Relaxed surfaces of LiMnC (Pbcm)

Miller indices refer to the conventional cell with roughly a = 4.7 Å, b = 5.2 Å, c = 5.2 Å. A slab's termination, or an adsorbate's site, needn't be the most stable one. Unless it was free, the lattice is the bulk crystal's, which may come from another functional.

A (100) slab (12 C, 12 Li and 12 Mn atoms), relaxed in r2SCAN:
36
Lattice="5.2355 0 0 0 5.2457 0 0 0 27.5626" pbc="T T F"
Li 1.31 0.46 7.312
Li 3.926 2.163 7.312
C 3.926 0.114 8.363
C 1.309 2.509 8.363
Mn 0 3.934 8.908
Mn 2.618 3.934 8.908
Mn 0 1.311 9.289
Mn 2.618 1.311 9.29
C 3.927 2.739 9.795
C 1.309 5.13 9.795
Li 1.309 3.203 11.047
Li 3.927 4.666 11.047
Li 1.309 0.573 11.824
Li 3.927 2.049 11.824
C 3.927 0.111 13.075
C 1.309 2.511 13.075
Mn 0 3.934 13.602
Mn 2.618 3.934 13.602
Mn 0 1.311 13.96
Mn 2.618 1.311 13.96
C 3.927 2.734 14.488
C 1.309 5.134 14.488
Li 1.309 3.196 15.739
Li 3.927 4.672 15.739
Li 1.309 0.58 16.515
Li 3.926 2.043 16.515
C 3.926 0.116 17.767
C 1.309 2.507 17.767
Mn 0 3.934 18.273
Mn 2.618 3.934 18.273
Mn 0 1.311 18.655
Mn 2.618 1.311 18.655
C 3.927 2.737 19.2
C 1.309 5.132 19.2
Li 1.308 3.083 20.25
Li 3.927 4.786 20.25
